Relaxed structures from a DFT study of Ni on Ge's site at the 90° Shockley partial in Ge (Fd-3m)

They can include metastable forms and reference structures, such as a clean host or a free molecule. Learned potentials proposed many of the starting structures, and made any amorphous part.

The defect in the dipole's cell (Ge575Ni, charge -2, net moment 2 μB), relaxed in r2SCAN:
576
Lattice="19.6782 -19.7375 0.0104 21.9969 19.7375 -0.0297 0 0 16.0607" pbc="T T T"
Ge 20.499 -16.857 0.02
Ge 22.78 -16.018 0.016
Ge 15.726 -13.58 0.015
Ge 22.694 -13.559 0.01
Ge 18.044 -12.744 0.015
Ge 24.973 -12.69 0.006
Ge 11.008 -10.308 0.017
Ge 18.019 -10.274 0.01
Ge 24.952 -10.246 0.001
Ge 20.342 -9.451 0.007
Ge 20.378 -6.987 0.006
Ge 15.732 -6.16 0.002
Ge 22.704 -6.161 0
Ge 29.59 -6.161 0.007
Ge 8.611 -6.146 0.011
Ge 36.289 -3.765 0.008
Ge 8.527 -3.669 0
Ge 15.837 -3.69 0.002
Ge 22.818 -3.698 0
Ge 29.688 -3.711 0.002
Ge 3.823 -2.877 0.025
Ge 18.211 -2.879 0
Ge 18.529 -0.425 0.007
Ge 38.271 -0.433 -0.017
Ge 35.93 0.337 -0.01
Ge 1.123 0.413 0.04
Ge 35.496 2.793 0.01
Ge 7.672 2.918 -0.004
Ge 21.159 2.87 -0.002
Ge 14.359 3.021 0.015
Ge 30.65 3.559 0.024
Ge 23.509 3.697 -0.003
Ge 37.799 3.688 -0.001
Ge 16.662 3.768 0.001
Ge 30.655 6.064 0.013
Ge 16.721 6.205 0.004
Ge 23.614 6.16 -0.004
Ge 32.999 6.921 -0.006
Ge 19.027 7.009 -0.003
Ge 25.958 6.968 -0.001
Ge 25.983 9.439 -0.003
Ge 12.158 9.465 -0.016
Ge 19.044 9.458 0.002
Ge 14.454 10.272 0.021
Ge 21.349 10.284 -0.006
Ge 28.317 10.255 0.009
Ge 21.308 12.742 -0.004
Ge 28.288 12.735 -0.003
Ge 16.702 13.535 -0.002
Ge 23.615 13.565 -0.007
Ge 23.516 16.026 -0.006
Ge 18.871 16.841 -0.002
Ge 31.925 -2.705 0.103
Ge 3.49 -0.413 0.087
Ge 7.95 0.45 0.074
Ge 14.417 12.706 0.057
Ge 13.925 0.643 0.274
Ni 32.663 -0.562 0.642
Ge 11.606 0.65 1.305
Ge 11.043 3.003 1.841
Ge 12.197 -6.085 1.944
Ge 12.235 -3.579 1.875
Ge 34.653 -0.574 1.896
Ge 28.936 -0.469 1.947
Ge 24.364 0.399 1.93
Ge 8.716 7.075 1.935
Ge 17.034 -16.861 2.026
Ge 19.328 -16.02 2.028
Ge 19.231 -13.561 2.019
Ge 26.125 -13.524 1.998
Ge 14.502 -12.8 2.021
Ge 21.533 -12.733 2.015
Ge 14.503 -10.303 2.012
Ge 21.504 -10.275 2.011
Ge 28.38 -10.24 1.978
Ge 16.84 -9.464 2.02
Ge 30.692 -9.478 1.997
Ge 9.839 -9.443 2.026
Ge 23.807 -9.437 2.01
Ge 30.69 -7.057 1.999
Ge 16.878 -6.984 2.021
Ge 23.841 -6.986 2.007
Ge 9.844 -6.932 2.013
Ge 19.223 -6.169 2.015
Ge 26.151 -6.166 1.995
Ge 5.03 -3.688 2.037
Ge 19.335 -3.701 2.018
Ge 26.258 -3.715 1.996
Ge 35.203 -2.959 2.044
Ge 21.686 -2.874 2.004
Ge 28.571 -2.914 2.009
Ge 7.353 -2.827 2.045
Ge 14.68 -2.816 1.986
Ge 21.985 -0.419 1.986
Ge 17.496 0.424 2.035
Ge 39.352 0.41 1.995
Ge 4.262 2.888 2.017
Ge 17.722 2.882 2.012
Ge 24.673 2.854 1.989
Ge 34.168 3.519 2.006
Ge 27.071 3.631 1.98
Ge 20.045 3.705 2.007
Ge 6.507 3.771 1.981
Ge 13.272 3.901 1.996
Ge 34.163 6.038 2
Ge 27.136 6.116 1.993
Ge 20.148 6.163 2.005
Ge 13.299 6.307 2.008
Ge 29.5 6.908 2.034
Ge 15.608 7.042 2.011
Ge 22.469 6.993 2.002
Ge 29.508 9.416 2.014
Ge 15.607 9.471 2.022
Ge 22.498 9.456 2.004
Ge 17.901 10.288 2.008
Ge 24.821 10.278 2.002
Ge 17.855 12.732 2.009
Ge 24.792 12.746 2.003
Ge 20.144 13.561 2.005
Ge 27.113 13.58 2.004
Ge 20.039 16.012 1.999
Ge 22.32 16.848 1.998
Ge 22.005 19.312 2.008
Ge 32.956 -6.203 2.08
Ge 32.916 -3.759 2.091
Ge 15.181 -0.384 2.083
Ge 4.667 0.435 2.092
Ge 31.748 2.671 2.074
Ge 7.082 -0.355 2.199
Ge 31.329 0.181 2.336
Ge 11.742 -0.356 3.609
Ge 11.13 -2.765 3.91
Ge 27.721 0.357 3.901
Ge 35.818 0.351 3.869
Ge 9.886 3.858 3.862
Ge 9.873 6.282 3.919
Ge 20.507 -16.852 4.035
Ge 22.786 -16.011 4.034
Ge 15.73 -13.584 4.024
Ge 22.689 -13.559 4.024
Ge 18.048 -12.749 4.026
Ge 24.977 -12.726 4.016
Ge 11.006 -10.311 4.029
Ge 18.024 -10.283 4.022
Ge 24.942 -10.281 4.013
Ge 20.345 -9.458 4.019
Ge 27.234 -9.459 3.994
Ge 13.334 -9.433 4.01
Ge 20.382 -6.996 4.016
Ge 27.242 -7.032 4.004
Ge 13.351 -6.926 3.986
Ge 29.55 -6.293 4.005
Ge 22.702 -6.164 4.012
Ge 8.681 -6.058 4.032
Ge 15.714 -6.131 4.026
Ge 29.581 -3.887 4.011
Ge 36.322 -3.775 4.044
Ge 22.814 -3.706 4.007
Ge 15.792 -3.648 4.033
Ge 8.669 -3.535 4.025
Ge 3.795 -2.886 4.034
Ge 18.188 -2.863 4.026
Ge 25.139 -2.884 3.996
Ge 3.47 -0.421 4.041
Ge 25.392 -0.43 3.971
Ge 38.205 -0.432 3.977
Ge 1.141 0.422 4.019
Ge 20.882 0.414 4.026
Ge 28.187 2.792 4.022
Ge 35.495 2.817 3.992
Ge 14.295 2.91 3.979
Ge 21.172 2.87 4.01
Ge 7.621 3.018 4.016
Ge 16.608 3.714 4.014
Ge 23.523 3.695 3.994
Ge 37.809 3.685 3.998
Ge 16.698 6.168 4.016
Ge 23.626 6.163 4.002
Ge 32.998 6.916 4.01
Ge 19.009 6.986 4.01
Ge 25.973 6.974 3.996
Ge 12.16 7.079 4.012
Ge 19.034 9.438 4.01
Ge 12.153 9.499 4.015
Ge 26.003 9.455 4.002
Ge 14.461 10.27 4.03
Ge 21.338 10.272 4.012
Ge 28.342 10.291 4.011
Ge 14.434 12.697 4.048
Ge 21.3 12.73 4.011
Ge 28.336 12.789 4.006
Ge 16.716 13.526 4.032
Ge 23.604 13.555 4.008
Ge 23.497 16.013 4.004
Ge 18.89 16.846 4.011
Ge 18.508 -0.409 4.082
Ge 14.037 0.447 4.062
Ge 30.637 3.525 4.103
Ge 30.652 6.046 4.069
Ge 31.808 -2.981 4.168
Ge 8.051 0.628 4.302
Ge 31.245 -0.626 4.715
Ge 10.361 0.642 5.343
Ge 28.937 -0.637 5.756
Ge 10.923 2.984 5.87
Ge 17.018 -16.866 6.042
Ge 19.318 -16.029 6.044
Ge 19.223 -13.568 6.038
Ge 26.123 -13.509 6.038
Ge 14.551 -12.746 6.03
Ge 21.527 -12.742 6.034
Ge 14.526 -10.267 6.016
Ge 21.493 -10.284 6.03
Ge 28.387 -10.254 5.997
Ge 23.797 -9.456 6.02
Ge 30.686 -9.454 6.033
Ge 9.837 -9.448 6.037
Ge 16.859 -9.448 6.026
Ge 16.892 -6.978 6.022
Ge 23.82 -7.008 6.021
Ge 30.683 -7.032 6.037
Ge 9.843 -6.941 6.035
Ge 19.234 -6.166 6.022
Ge 26.125 -6.2 6.012
Ge 12.191 -6.092 6.01
Ge 26.191 -3.764 6.013
Ge 5.012 -3.709 6.03
Ge 19.347 -3.704 6.02
Ge 12.221 -3.588 5.985
Ge 28.493 -3.015 5.994
Ge 21.696 -2.874 6.015
Ge 35.175 -2.919 6.036
Ge 7.315 -2.823 6.021
Ge 21.997 -0.421 6.025
Ge 34.92 -0.446 5.977
Ge 24.334 0.417 5.993
Ge 39.372 0.41 5.973
Ge 4.267 2.899 6.031
Ge 17.708 2.875 6.024
Ge 24.646 2.871 6.012
Ge 13.233 3.746 5.996
Ge 20.041 3.698 6.014
Ge 27.022 3.675 6.002
Ge 34.315 3.658 6.028
Ge 6.518 3.793 6.044
Ge 27.116 6.147 6.014
Ge 34.228 6.134 6.016
Ge 13.268 6.192 6.003
Ge 20.144 6.16 6.017
Ge 15.574 6.998 6.022
Ge 22.47 6.983 6.011
Ge 29.471 6.951 6.037
Ge 8.732 7.05 5.955
Ge 15.589 9.44 6.034
Ge 22.497 9.446 6.015
Ge 29.498 9.443 6.025
Ge 17.895 10.248 6.022
Ge 24.821 10.265 6.012
Ge 17.865 12.689 6.021
Ge 24.786 12.733 6.011
Ge 20.145 13.556 6.019
Ge 27.105 13.562 6.011
Ge 20.053 16.014 6.017
Ge 22.336 16.851 6.017
Ge 22.051 19.32 6.005
Ge 32.982 -6.256 6.079
Ge 32.953 -3.836 6.126
Ge 14.634 -2.814 6.066
Ge 6.803 -0.384 6.13
Ge 4.498 0.431 6.073
Ge 17.325 0.43 6.091
Ge 31.995 2.781 6.124
Ge 14.898 -0.346 6.201
Ge 32.63 0.372 6.436
Ge 10.228 -0.389 7.622
Ge 27.932 0.34 7.836
Ge 10.85 -2.802 7.917
Ge 9.889 3.843 7.912
Ge 22.784 -16.017 8.049
Ge 15.731 -13.569 8.047
Ge 22.695 -13.559 8.042
Ge 18.05 -12.739 8.047
Ge 24.974 -12.691 8.037
Ge 11.006 -10.302 8.047
Ge 18.02 -10.271 8.041
Ge 24.949 -10.248 8.032
Ge 13.343 -9.458 8.026
Ge 20.342 -9.45 8.038
Ge 27.251 -9.429 8.005
Ge 13.377 -6.968 8.002
Ge 20.376 -6.987 8.037
Ge 27.273 -6.988 8.019
Ge 15.732 -6.16 8.032
Ge 22.701 -6.162 8.03
Ge 29.581 -6.186 8.041
Ge 8.61 -6.144 8.04
Ge 36.319 -3.793 8.021
Ge 8.527 -3.668 8.03
Ge 15.836 -3.689 8.032
Ge 22.809 -3.7 8.03
Ge 29.615 -3.739 8.044
Ge 18.209 -2.879 8.029
Ge 25.14 -2.876 8.017
Ge 18.526 -0.425 8.035
Ge 25.514 -0.429 7.952
Ge 38.344 -0.433 8.008
Ge 20.862 0.417 8.011
Ge 36.036 0.373 7.965
Ge 28.209 2.808 7.977
Ge 35.519 2.813 8.044
Ge 7.672 2.918 8.027
Ge 21.156 2.87 8.026
Ge 14.359 3.021 8.045
Ge 23.505 3.699 8.019
Ge 37.822 3.701 8.034
Ge 16.662 3.768 8.029
Ge 30.647 6.082 8.035
Ge 16.721 6.206 8.031
Ge 23.611 6.161 8.024
Ge 9.866 6.265 7.964
Ge 32.997 6.929 8.021
Ge 12.165 7.04 8.006
Ge 19.029 7.006 8.028
Ge 25.954 6.971 8.023
Ge 25.982 9.442 8.025
Ge 12.159 9.461 8.012
Ge 19.046 9.453 8.033
Ge 14.46 10.258 8.048
Ge 21.35 10.282 8.024
Ge 28.314 10.261 8.033
Ge 21.311 12.739 8.026
Ge 28.287 12.739 8.025
Ge 16.72 13.51 8.02
Ge 23.618 13.563 8.023
Ge 23.52 16.024 8.025
Ge 18.893 16.835 8.025
Ge 20.503 -16.856 8.054
Ge 3.826 -2.878 8.057
Ge 3.499 -0.413 8.123
Ge 1.137 0.415 8.081
Ge 7.949 0.449 8.105
Ge 30.625 3.579 8.051
Ge 14.432 12.689 8.079
Ge 31.929 -2.984 8.173
Ge 13.927 0.642 8.304
Ge 32.498 -0.643 8.709
Ge 11.606 0.649 9.335
Ge 34.79 -0.631 9.798
Ge 12.235 -3.578 9.905
Ge 11.043 3.002 9.871
Ge 26.125 -13.526 10.029
Ge 21.534 -12.733 10.047
Ge 14.499 -10.303 10.043
Ge 21.503 -10.275 10.042
Ge 28.378 -10.246 10.01
Ge 30.691 -9.49 10.028
Ge 23.806 -9.438 10.041
Ge 30.684 -7.072 10.035
Ge 23.837 -6.986 10.037
Ge 9.843 -6.929 10.043
Ge 19.22 -6.17 10.046
Ge 26.146 -6.166 10.028
Ge 12.197 -6.083 9.974
Ge 19.329 -3.702 10.049
Ge 26.24 -3.712 10.027
Ge 21.678 -2.875 10.035
Ge 14.68 -2.816 10.017
Ge 21.966 -0.419 10.016
Ge 28.797 -0.447 9.968
Ge 24.335 0.406 9.961
Ge 39.361 0.413 10.044
Ge 4.263 2.886 10.05
Ge 17.722 2.883 10.042
Ge 24.659 2.859 10.016
Ge 34.165 3.518 10.041
Ge 27.052 3.644 10.009
Ge 20.046 3.705 10.038
Ge 6.508 3.769 10.013
Ge 13.273 3.9 10.026
Ge 34.154 6.042 10.027
Ge 27.128 6.126 10.02
Ge 20.148 6.163 10.037
Ge 13.3 6.305 10.038
Ge 15.61 7.038 10.042
Ge 22.469 6.993 10.033
Ge 8.716 7.07 9.966
Ge 29.504 9.428 10.038
Ge 22.498 9.456 10.036
Ge 17.904 10.283 10.04
Ge 24.821 10.277 10.033
Ge 17.861 12.726 10.044
Ge 24.792 12.745 10.035
Ge 20.148 13.557 10.036
Ge 27.114 13.579 10.035
Ge 20.044 16.008 10.035
Ge 22.325 16.846 10.031
Ge 22.013 19.31 10.046
Ge 17.038 -16.859 10.064
Ge 19.332 -16.018 10.062
Ge 19.231 -13.56 10.052
Ge 14.499 -12.802 10.053
Ge 16.838 -9.466 10.051
Ge 9.838 -9.44 10.056
Ge 16.875 -6.985 10.052
Ge 32.973 -6.281 10.125
Ge 5.031 -3.689 10.07
Ge 35.22 -3.024 10.052
Ge 28.553 -2.911 10.062
Ge 7.353 -2.827 10.077
Ge 15.182 -0.384 10.114
Ge 4.671 0.435 10.129
Ge 17.497 0.425 10.066
Ge 31.697 2.762 10.131
Ge 29.489 6.925 10.057
Ge 15.61 9.465 10.054
Ge 32.952 -3.861 10.184
Ge 7.085 -0.355 10.232
Ge 31.089 0.35 10.41
Ge 11.743 -0.356 11.64
Ge 11.13 -2.765 11.941
Ge 35.73 0.328 11.927
Ge 9.887 3.856 11.893
Ge 24.976 -12.728 12.047
Ge 24.939 -10.284 12.044
Ge 20.341 -9.462 12.05
Ge 27.231 -9.463 12.025
Ge 13.331 -9.434 12.042
Ge 20.378 -6.999 12.047
Ge 27.237 -7.036 12.035
Ge 13.35 -6.927 12.017
Ge 29.546 -6.301 12.038
Ge 22.698 -6.165 12.044
Ge 29.575 -3.896 12.048
Ge 22.807 -3.707 12.038
Ge 25.129 -2.882 12.032
Ge 25.353 -0.424 12.005
Ge 38.155 -0.438 11.991
Ge 27.666 0.38 11.955
Ge 35.47 2.804 12.029
Ge 14.296 2.91 12.011
Ge 21.171 2.87 12.043
Ge 7.622 3.016 12.047
Ge 16.609 3.714 12.046
Ge 23.521 3.695 12.031
Ge 37.792 3.673 12.029
Ge 16.699 6.168 12.049
Ge 23.625 6.164 12.035
Ge 9.873 6.279 11.95
Ge 32.993 6.915 12.045
Ge 19.009 6.987 12.043
Ge 25.972 6.975 12.031
Ge 12.161 7.076 12.043
Ge 19.033 9.44 12.046
Ge 12.153 9.494 12.049
Ge 26.002 9.456 12.035
Ge 21.338 10.272 12.044
Ge 28.342 10.291 12.043
Ge 21.299 12.73 12.046
Ge 28.336 12.789 12.038
Ge 23.603 13.554 12.041
Ge 23.496 16.012 12.039
Ge 18.889 16.848 12.042
Ge 20.506 -16.853 12.069
Ge 22.786 -16.012 12.066
Ge 15.719 -13.594 12.057
Ge 22.688 -13.561 12.055
Ge 18.04 -12.756 12.057
Ge 11.004 -10.312 12.059
Ge 18.019 -10.288 12.053
Ge 8.681 -6.058 12.063
Ge 15.713 -6.132 12.057
Ge 36.32 -3.769 12.094
Ge 15.791 -3.649 12.065
Ge 8.669 -3.536 12.057
Ge 3.794 -2.887 12.067
Ge 18.186 -2.863 12.058
Ge 3.469 -0.423 12.075
Ge 18.506 -0.409 12.116
Ge 1.138 0.421 12.059
Ge 14.038 0.447 12.093
Ge 20.88 0.415 12.064
Ge 28.163 2.814 12.052
Ge 30.635 6.08 12.096
Ge 14.466 10.252 12.069
Ge 14.444 12.674 12.106
Ge 16.715 13.528 12.061
Ge 31.808 -3.009 12.201
Ge 30.6 3.581 12.167
Ge 8.053 0.628 12.334
Ge 31.256 -0.643 12.689
Ge 10.362 0.642 13.375
Ge 28.935 -0.648 13.748
Ge 10.924 2.984 13.901
Ge 14.521 -10.276 14.046
Ge 28.385 -10.256 14.028
Ge 26.124 -6.2 14.043
Ge 12.191 -6.093 14.041
Ge 26.193 -3.764 14.041
Ge 12.221 -3.589 14.016
Ge 28.496 -3.024 14.036
Ge 21.696 -2.874 14.05
Ge 34.793 -0.466 14.041
Ge 24.34 0.416 14.048
Ge 39.318 0.4 14.008
Ge 24.646 2.871 14.049
Ge 13.234 3.747 14.027
Ge 20.042 3.698 14.048
Ge 27.116 6.146 14.05
Ge 34.215 6.109 14.048
Ge 13.268 6.193 14.035
Ge 20.145 6.16 14.049
Ge 8.731 7.049 13.985
Ge 22.471 6.983 14.045
Ge 22.498 9.446 14.048
Ge 24.821 10.264 14.045
Ge 24.786 12.732 14.044
Ge 27.105 13.56 14.044
Ge 22.327 16.852 14.049
Ge 22.016 19.319 14.029
Ge 17.004 -16.871 14.073
Ge 19.308 -16.035 14.072
Ge 19.218 -13.574 14.068
Ge 26.122 -13.51 14.069
Ge 14.537 -12.759 14.062
Ge 21.523 -12.745 14.064
Ge 21.492 -10.287 14.061
Ge 9.837 -9.451 14.069
Ge 16.855 -9.453 14.058
Ge 23.795 -9.457 14.051
Ge 30.684 -9.456 14.063
Ge 16.891 -6.981 14.053
Ge 23.82 -7.009 14.052
Ge 30.681 -7.037 14.071
Ge 9.843 -6.943 14.066
Ge 19.233 -6.168 14.054
Ge 32.972 -6.246 14.113
Ge 5.012 -3.711 14.063
Ge 19.347 -3.705 14.052
Ge 35.14 -2.921 14.07
Ge 7.314 -2.823 14.052
Ge 14.634 -2.815 14.098
Ge 22 -0.421 14.063
Ge 4.498 0.431 14.104
Ge 17.325 0.43 14.125
Ge 31.95 2.725 14.13
Ge 4.267 2.898 14.062
Ge 17.708 2.875 14.057
Ge 34.271 3.626 14.065
Ge 27.021 3.674 14.052
Ge 6.517 3.792 14.074
Ge 15.574 6.997 14.058
Ge 29.472 6.952 14.083
Ge 15.59 9.438 14.076
Ge 29.497 9.442 14.06
Ge 17.891 10.258 14.055
Ge 17.856 12.703 14.062
Ge 20.139 13.561 14.052
Ge 20.043 16.019 14.056
Ge 32.911 -3.826 14.206
Ge 6.803 -0.384 14.161
Ge 14.897 -0.346 14.233
Ge 32.467 0.284 14.558
Ge 10.229 -0.389 15.653
Ge 10.85 -2.803 15.948
Ge 28.005 0.319 15.883
Ge 9.889 3.844 15.942
Ge 27.253 -9.421 16.034
Ge 13.378 -6.97 16.032
Ge 27.285 -6.978 16.048
Ge 25.563 -0.433 15.987
Ge 20.866 0.416 16.048
Ge 28.234 2.794 16.011
Ge 9.865 6.266 15.995
Ge 12.164 7.044 16.037
Ge 13.343 -9.46 16.056
Ge 25.152 -2.876 16.05
